Relaxed point defects in Sr2Al6O11 (Pnnm)

Each is one defect in a periodic cell, named by the atoms that it adds and removes. Nearby atoms may have rearranged, and its site needn't be the most stable one. Unless it was free, the lattice is the bulk crystal's, which may come from another functional.

One interstitial Li atom (Al48LiO88Sr16, charge -1), relaxed in r2SCAN:
153
Lattice="-4.8827 0 8.404 4.8827 0 8.404 0 21.9361 0" pbc="T T T"
O -0.769 1.014 1.369
O 0.719 20.836 1.369
Al 0.555 6.206 1.73
Al -0.572 15.667 1.728
O 0.127 17.206 2.212
O -0.137 4.669 2.266
O 0.099 7.584 2.693
Al 0.099 9.329 2.689
Al -0.007 12.607 2.699
O 0.035 14.349 2.675
O 1.564 1.043 2.849
Al -0.017 21.911 2.796
O -1.594 20.851 2.873
O -0.852 0.945 4.196
Sr 0.499 3.02 4.183
O -2.158 4.254 4.214
O -0.796 9.75 4.199
Al -2.4 10.976 4.199
O 0.882 12.206 4.203
Sr 2.292 14.352 4.192
O 2.146 17.46 4.196
Sr -0.579 18.878 4.195
O 0.822 20.928 4.192
Al 2.422 21.918 4.194
Sr -2.2 7.591 4.261
O 1.547 1.025 5.526
O -1.59 20.849 5.527
O -3.13 9.939 5.577
O 1.739 9.918 5.573
O 3.214 12.042 5.57
O -1.675 12.074 5.557
Al -0.023 21.911 5.602
Al 0.075 9.353 5.723
Al -0.005 12.621 5.704
O 0.033 14.362 5.709
Al -1.835 4.619 5.89
Al 2.999 4.649 5.886
O -0.121 7.626 5.877
Al -3.016 17.232 5.929
Al 1.862 17.23 5.919
O -0.092 4.671 6.137
O 0.124 17.209 6.184
O 2.309 6.222 6.308
O -2.307 15.7 6.421
O 2.573 15.697 6.404
O -2.555 6.079 6.599
Al 0.577 6.229 6.652
Al -0.566 15.667 6.678
Al -2.422 1.638 6.925
Al 2.454 1.59 6.888
O 2.47 3.335 6.925
O -2.426 18.549 6.887
O 2.459 18.544 6.878
Al -2.493 20.288 6.899
Al 2.387 20.282 6.897
O -0.764 1.027 7.03
O -2.404 3.389 7.007
Al -2.399 11.018 6.999
Al 2.486 10.982 7
O 0.718 20.839 7.031
O 4.064 9.924 7.068
O -0.811 10.012 7.068
O -3.981 12.052 7.073
O 0.923 12.075 7.07
O -3.336 1.199 8.403
O 1.574 1.179 8.403
Sr 4.753 3.322 8.402
Sr 0.282 3.396 8.403
Li -2.501 4.864 8.403
O -4.721 6.247 8.403
O 0.306 6.288 8.403
Sr 3.04 7.93 8.403
Sr -1.682 8.022 8.403
O -3.211 10.031 8.402
O 1.644 10.022 8.403
Al -4.836 10.976 8.402
Al 0.048 11.04 8.402
O -1.566 12.028 8.403
O 3.326 11.968 8.403
Sr -3.01 14.03 8.402
Sr 1.909 14.023 8.402
O -0.272 15.462 8.403
O 4.577 15.457 8.403
Sr -0.203 18.531 8.402
Sr 4.685 18.53 8.402
O -1.611 20.697 8.403
O 3.271 20.686 8.402
Al -0.024 21.914 8.403
Al 4.867 21.903 8.402
O 4.064 9.924 9.737
O -0.811 10.012 9.737
O -3.981 12.052 9.732
O 0.923 12.075 9.735
O -0.764 1.027 9.775
O -2.403 3.388 9.799
Al -2.4 11.018 9.805
Al 2.486 10.982 9.805
O 0.718 20.838 9.774
Al -2.422 1.638 9.88
Al 2.454 1.589 9.919
O 2.468 3.333 9.884
O 2.458 18.543 9.925
O -2.425 18.55 9.92
Al -2.493 20.289 9.908
Al 2.387 20.281 9.907
Al -0.566 15.667 10.128
O -2.555 6.077 10.208
Al 0.576 6.229 10.155
O -2.308 15.7 10.384
O 2.573 15.697 10.401
O 2.308 6.221 10.498
O 0.123 17.21 10.621
O -0.092 4.672 10.67
Al -1.835 4.618 10.918
Al 2.998 4.648 10.92
O -0.123 7.626 10.928
Al -3.016 17.232 10.876
Al 1.861 17.23 10.887
Al 0.075 9.352 11.081
Al -0.006 12.621 11.101
O 0.031 14.362 11.097
O -3.13 9.939 11.228
O 1.739 9.918 11.232
O 3.214 12.042 11.235
O -1.675 12.073 11.248
Al -0.023 21.911 11.203
O 1.548 1.023 11.281
O -1.59 20.85 11.28
Sr -2.202 7.591 12.545
O -0.852 0.942 12.61
Sr 0.5 3.018 12.624
O -2.158 4.252 12.593
O -0.796 9.749 12.606
Al -2.4 10.976 12.607
O 0.881 12.206 12.602
Sr 2.292 14.352 12.613
O 2.147 17.46 12.609
Sr -0.579 18.878 12.611
O 0.823 20.93 12.614
Al 2.425 21.918 12.611
O -1.594 20.852 13.932
O 1.564 1.043 13.956
Al -0.016 21.911 14.012
O 0.101 7.584 14.11
Al 0.1 9.329 14.116
Al -0.007 12.607 14.106
O 0.036 14.349 14.131
O -0.137 4.67 14.538
O 0.127 17.206 14.593
Al 0.554 6.206 15.075
Al -0.572 15.666 15.077
O -0.769 1.014 15.437
O 0.719 20.835 15.437

One interstitial Li atom (Al48LiO88Sr16, atomic moments summing to 0.3 μB), loosely relaxed in r2SCAN:
153
Lattice="-4.8827 0 8.404 4.8827 0 8.404 0 21.9361 0" pbc="T T T"
O -0.755 1.05 1.366
O 0.729 20.87 1.37
Al 0.568 6.24 1.721
Al -0.575 15.67 1.728
O -0.136 4.708 2.237
O 0.129 17.21 2.207
O 0.13 7.586 2.729
Al 0.087 9.334 2.697
Al -0.019 12.605 2.699
O 0.031 14.343 2.669
Al -0.008 0.001 2.795
O 1.571 1.08 2.851
O -1.589 20.887 2.87
Al 2.431 0.008 4.194
O -0.847 0.982 4.195
Sr 0.539 3.036 4.181
O -2.181 4.416 4.207
O -0.815 9.743 4.199
Al -2.415 10.979 4.199
O 0.869 12.196 4.203
Sr 2.276 14.371 4.189
O 2.147 17.474 4.195
Sr -0.578 18.891 4.195
O 0.827 20.961 4.191
Sr -2.236 7.602 4.257
O 1.555 1.061 5.52
O -1.584 20.887 5.529
Al -0.014 0.003 5.602
O -3.139 9.927 5.575
O 1.727 9.901 5.57
O 3.204 12.028 5.574
O -1.685 12.062 5.56
Al 0.057 9.355 5.72
Al -0.017 12.621 5.704
O 0.024 14.358 5.712
O -0.114 7.623 5.846
Al -1.826 4.652 5.893
Al 3.001 4.693 5.912
Al -3.014 17.246 5.931
Al 1.863 17.243 5.918
O -0.085 4.701 6.123
O 0.124 17.216 6.187
O 2.313 6.259 6.362
O -2.309 15.71 6.426
O 2.571 15.705 6.4
O -2.543 6.101 6.621
Al 0.573 6.249 6.663
Al -0.567 15.673 6.679
Al 2.463 1.61 6.885
Al -2.408 1.656 6.924
O 2.468 3.359 6.909
O -2.422 18.574 6.879
O 2.462 18.566 6.871
Al -2.487 20.31 6.898
Al 2.393 20.301 6.897
O -0.747 1.065 7.033
O -2.395 3.412 6.992
Al -2.415 11.011 6.999
Al 2.471 10.972 7
O 0.729 20.873 7.03
O 4.047 9.896 7.069
O -0.83 9.99 7.071
O -3.999 12.033 7.071
O 0.906 12.057 7.068
O -3.323 1.233 8.402
O 1.589 1.207 8.403
Sr 4.778 3.3 8.403
Sr 0.285 3.391 8.402
Li -2.476 4.896 8.403
O 0.267 6.321 8.403
O -4.677 6.404 8.403
Sr 3.004 7.94 8.402
Sr -1.731 8.03 8.403
O -3.232 10.012 8.403
O 1.622 10.006 8.403
Al -4.854 10.965 8.402
Al 0.03 11.031 8.403
O 3.31 11.948 8.403
O -1.585 12.012 8.403
Sr -3.024 14.037 8.402
Sr 1.904 14.03 8.402
O -0.272 15.45 8.402
O 4.568 15.443 8.403
Sr -0.199 18.533 8.403
Sr 4.686 18.531 8.403
O -1.603 20.724 8.402
O 3.28 20.711 8.403
Al -0.014 21.933 8.403
Al 4.873 21.92 8.403
O 4.047 9.896 9.736
O -0.83 9.989 9.734
O -3.998 12.033 9.734
O 0.906 12.057 9.737
O -0.747 1.065 9.772
O -2.395 3.412 9.814
Al -2.414 11.01 9.806
Al 2.471 10.972 9.806
O 0.729 20.873 9.776
Al 2.463 1.61 9.92
Al -2.408 1.656 9.881
O 2.468 3.358 9.896
O -2.422 18.573 9.925
O 2.462 18.565 9.934
Al -2.487 20.31 9.907
Al 2.393 20.301 9.908
Al 0.574 6.249 10.142
Al -0.567 15.673 10.126
O -2.543 6.101 10.185
O 2.314 6.258 10.443
O -2.309 15.709 10.38
O 2.571 15.704 10.405
O 0.125 17.216 10.618
O -0.085 4.701 10.683
Al -1.826 4.652 10.912
Al 3.001 4.692 10.894
Al -3.014 17.245 10.874
Al 1.863 17.242 10.887
O -0.113 7.622 10.959
Al 0.058 9.355 11.086
Al -0.017 12.621 11.101
O 0.023 14.358 11.093
Al -0.014 0.003 11.204
O -3.139 9.927 11.23
O 1.727 9.901 11.236
O 3.204 12.027 11.231
O -1.684 12.062 11.245
O 1.554 1.061 11.285
O -1.585 20.887 11.276
Sr -2.236 7.602 12.547
Al 2.431 0.008 12.611
O -0.847 0.982 12.61
Sr 0.538 3.036 12.625
O -2.181 4.417 12.599
O -0.815 9.743 12.606
Al -2.415 10.979 12.607
O 0.869 12.196 12.602
Sr 2.275 14.372 12.618
O 2.148 17.475 12.61
Sr -0.579 18.891 12.609
O 0.827 20.961 12.614
O -1.589 20.888 13.935
Al -0.008 0.002 14.01
O 1.571 1.08 13.955
O 0.13 7.587 14.078
Al 0.086 9.334 14.108
Al -0.019 12.605 14.106
O 0.032 14.344 14.138
O -0.136 4.709 14.569
O 0.129 17.212 14.598
Al 0.568 6.24 15.085
Al -0.574 15.671 15.077
O -0.756 1.05 15.44
O 0.728 20.87 15.435

One interstitial Li atom (Al96LiO176Sr32, charge +1), relaxed in r2SCAN:
305
Lattice="-9.7653 0 8.404 9.7653 0 8.404 0 21.9361 0" pbc="T T T"
O -0.859 9.924 1.329
O 0.881 12.015 1.333
O -0.738 1.068 1.369
O 0.729 20.868 1.372
Al -0.579 15.668 1.724
Al 0.521 6.247 1.751
O 2.269 6.239 2
O -0.153 4.709 2.232
O 0.12 17.207 2.21
Al -1.896 4.689 2.491
Al 1.858 17.245 2.474
O -0.053 7.6 2.667
Al 0.031 9.338 2.702
Al -0.032 12.604 2.692
O 0.022 14.34 2.669
Al -0.004 -0.001 2.8
O -3.171 9.906 2.834
O 1.715 9.878 2.822
O -1.696 12.035 2.83
O 3.208 11.983 2.814
O -3.313 1.055 2.879
O 1.572 1.051 2.873
O -1.58 20.886 2.872
O 3.303 20.881 2.871
O -0.837 0.988 4.204
O 4.045 0.982 4.2
Sr -4.311 3.028 4.22
Sr 0.596 3.028 4.208
O -2.196 4.531 4.222
O 2.807 4.456 4.17
Sr -2.272 7.568 4.212
Sr 2.656 7.576 4.214
O -0.845 9.747 4.208
O 4.032 9.758 4.225
Al -2.434 10.981 4.196
Al 2.442 10.969 4.206
O -4.028 12.196 4.195
O 0.86 12.186 4.193
Sr -2.627 14.38 4.192
Sr 2.254 14.389 4.205
O -2.746 17.457 4.204
O 2.14 17.453 4.202
Sr -0.583 18.894 4.202
Sr 4.303 18.891 4.203
O -4.052 20.947 4.203
O 0.829 20.951 4.202
Al -2.445 21.934 4.204
Al 2.439 21.93 4.202
O -3.313 1.049 5.535
O 1.575 1.05 5.533
O -1.578 20.886 5.535
O 3.305 20.882 5.533
Al -0.002 -0.002 5.607
O -3.178 9.934 5.575
O 1.707 9.903 5.572
O -1.695 12.045 5.569
O 3.178 12.04 5.568
Al -4.886 21.929 5.605
Al 4.88 21.933 5.604
O -4.84 7.621 5.661
O 4.865 7.608 5.748
Al 0.044 9.342 5.709
Al 4.931 9.346 5.725
Al -4.84 9.363 5.662
Al -4.914 12.615 5.689
Al -0.028 12.609 5.696
Al 4.842 12.608 5.711
O -4.888 14.347 5.707
O 0.023 14.347 5.714
O 4.899 14.345 5.732
O -0.026 7.601 5.776
Al 3.048 4.68 5.904
Al -3.023 17.242 5.931
Al 1.861 17.246 5.931
Al 6.743 17.245 5.929
Al -6.747 4.702 5.967
Al -1.882 4.702 5.95
O -0.137 4.724 6.19
O 4.78 4.731 6.187
O -4.76 17.201 6.205
O 0.123 17.206 6.202
O 5.004 17.209 6.195
O -5.032 4.803 6.344
O 2.331 6.22 6.369
O 7.202 6.238 6.426
O -7.207 15.705 6.425
O -2.316 15.7 6.415
O 2.563 15.705 6.418
O 7.447 15.705 6.417
O -2.562 6.239 6.497
Al 0.603 6.245 6.666
Al 5.462 6.274 6.685
Al -4.301 6.351 6.713
Al -5.467 15.662 6.683
Al -0.574 15.664 6.676
Al 4.303 15.67 6.681
Al -7.291 1.622 6.901
Al -2.4 1.62 6.898
Al 2.485 1.627 6.897
Al 7.358 1.622 6.896
O -7.354 3.364 6.885
O -2.482 3.359 6.869
O 2.427 3.369 6.856
O 7.292 3.362 6.867
O -7.307 18.568 6.878
O -2.424 18.567 6.877
O 2.46 18.57 6.877
O 7.342 18.569 6.876
Al -7.37 20.306 6.9
Al -2.485 20.305 6.901
Al 2.399 20.309 6.9
Al 7.28 20.307 6.899
O -5.62 1.066 7.037
O -0.731 1.072 7.035
O 4.15 1.068 7.034
Al -7.319 10.949 7
Al -2.424 10.989 6.987
Al 2.443 10.977 7.002
Al 7.328 10.978 7.002
O -4.154 20.864 7.034
O 0.734 20.873 7.035
O 5.615 20.871 7.034
O -5.695 9.855 7.115
O -0.861 9.93 7.074
O 4.015 9.922 7.081
O 0.868 12.032 7.071
O 5.751 12.026 7.074
O -4.009 12.051 7.07
Al -0.001 0 8.404
Al 4.88 -0.001 8.404
O -8.177 1.213 8.404
O -3.282 1.202 8.404
O 1.599 1.228 8.405
O 6.477 1.217 8.404
Sr -4.708 3.31 8.404
Sr -9.605 3.356 8.404
Sr 0.192 3.377 8.404
Sr 5.075 3.383 8.404
O -9.456 6.497 8.404
O 0.38 6.461 8.404
O 5.169 6.503 8.404
O -4.603 6.874 8.404
Sr -7.115 7.817 8.405
Sr -1.672 7.914 8.405
Sr 3.016 7.929 8.405
Sr 7.878 7.937 8.405
Li -4.619 8.766 8.405
O -8.158 9.983 8.405
O -3.277 9.991 8.405
O 1.602 9.991 8.405
O 6.493 9.992 8.405
Al 0.007 10.992 8.405
Al 4.884 10.98 8.405
Al 9.762 10.983 8.405
Al -4.875 11.101 8.404
O -6.493 11.941 8.404
O -1.616 11.956 8.405
O 3.274 11.961 8.405
O 8.162 11.963 8.404
Sr -7.906 14.03 8.404
Sr 1.881 14.028 8.404
Sr 6.752 14.027 8.404
Sr -2.97 14.064 8.404
O -5.18 15.404 8.404
O -0.315 15.41 8.405
O 4.578 15.434 8.404
O 9.464 15.434 8.404
Sr 9.572 18.549 8.405
Sr -5.075 18.553 8.405
Sr -0.188 18.556 8.405
Sr 4.693 18.552 8.405
O -6.484 20.719 8.404
O -1.598 20.72 8.404
O 3.285 20.721 8.405
O 8.166 20.718 8.404
Al -4.888 21.922 8.404
Al 9.757 21.928 8.404
O -5.695 9.855 9.694
O -0.861 9.931 9.735
O 4.015 9.922 9.728
O 0.868 12.032 9.738
O 5.751 12.026 9.735
O -4.009 12.051 9.739
O -5.62 1.066 9.772
O -0.731 1.072 9.774
O 4.15 1.068 9.775
Al -7.319 10.949 9.809
Al -2.424 10.989 9.822
Al 2.443 10.977 9.807
Al 7.328 10.978 9.807
O -4.154 20.864 9.775
O 0.733 20.873 9.773
O 5.615 20.871 9.774
Al -7.291 1.622 9.908
Al -2.4 1.62 9.91
Al 2.485 1.627 9.912
Al 7.358 1.622 9.913
O -7.354 3.364 9.924
O -2.482 3.359 9.941
O 7.292 3.362 9.942
O -7.307 18.568 9.931
O -2.424 18.567 9.931
O 2.46 18.57 9.932
O 7.342 18.569 9.933
Al -7.371 20.306 9.909
Al -2.485 20.305 9.908
Al 2.399 20.309 9.909
Al 7.28 20.307 9.909
O 2.426 3.369 9.953
Al 0.603 6.245 10.143
Al 5.461 6.274 10.124
Al -4.301 6.351 10.095
Al -5.467 15.662 10.126
Al -0.574 15.664 10.132
Al 4.303 15.67 10.128
O -2.562 6.239 10.311
O 2.331 6.221 10.441
O 7.202 6.238 10.383
O -7.207 15.705 10.383
O -2.317 15.7 10.394
O 2.563 15.706 10.39
O 7.447 15.705 10.392
O -5.032 4.803 10.464
O -0.137 4.724 10.619
O 4.779 4.731 10.621
O -4.761 17.201 10.605
O 0.123 17.206 10.607
O 5.004 17.209 10.613
Al -6.747 4.702 10.842
Al -1.882 4.702 10.858
Al 3.048 4.68 10.905
Al -3.023 17.242 10.878
Al 1.861 17.246 10.878
Al 6.742 17.245 10.88
O -0.026 7.601 11.032
O -4.841 7.621 11.147
O 4.865 7.608 11.061
Al 0.044 9.342 11.1
Al 4.931 9.346 11.084
Al -4.84 9.363 11.147
Al -4.914 12.615 11.12
Al -0.028 12.609 11.113
Al 4.842 12.608 11.097
O -4.889 14.347 11.102
O 0.023 14.347 11.095
O 4.899 14.345 11.078
Al -0.002 -0.002 11.202
O -3.178 9.934 11.234
O 1.707 9.903 11.237
O -1.695 12.045 11.24
O 3.178 12.04 11.241
Al -4.886 21.929 11.203
Al 4.88 21.933 11.204
O -3.313 1.048 11.274
O 1.575 1.05 11.276
O -1.578 20.886 11.273
O 3.305 20.882 11.276
O -0.837 0.988 12.605
O 4.045 0.982 12.609
Sr -4.311 3.028 12.588
Sr 0.596 3.028 12.6
O -2.195 4.532 12.587
O 2.807 4.456 12.639
Sr -2.273 7.568 12.597
Sr 2.656 7.576 12.595
O -0.845 9.747 12.601
O 4.032 9.758 12.584
Al -2.434 10.981 12.613
Al 2.442 10.969 12.604
O -4.028 12.196 12.614
O 0.861 12.186 12.616
Sr -2.627 14.38 12.616
Sr 2.254 14.389 12.604
O -2.746 17.457 12.605
O 2.14 17.453 12.607
Sr -0.583 18.894 12.607
Sr 4.303 18.891 12.606
O -4.052 20.947 12.606
O 0.829 20.951 12.606
Al -2.445 21.934 12.605
Al 2.439 21.93 12.607
O -3.313 1.055 13.93
O 1.572 1.052 13.936
O -1.58 20.887 13.936
O 3.303 20.881 13.938
Al -0.004 -0.001 14.009
O -3.171 9.906 13.975
O 1.715 9.878 13.987
O -1.696 12.035 13.979
O 3.207 11.983 13.995
O -0.052 7.6 14.142
Al 0.031 9.338 14.107
Al -0.032 12.604 14.117
O 0.023 14.34 14.141
Al -1.896 4.689 14.317
Al 1.858 17.245 14.335
O -0.153 4.709 14.577
O 0.12 17.207 14.599
O 2.27 6.239 14.81
Al 0.521 6.247 15.058
Al -0.579 15.668 15.085
O -0.738 1.068 15.439
O 0.729 20.868 15.437
O -0.859 9.924 15.481
O 0.881 12.015 15.476
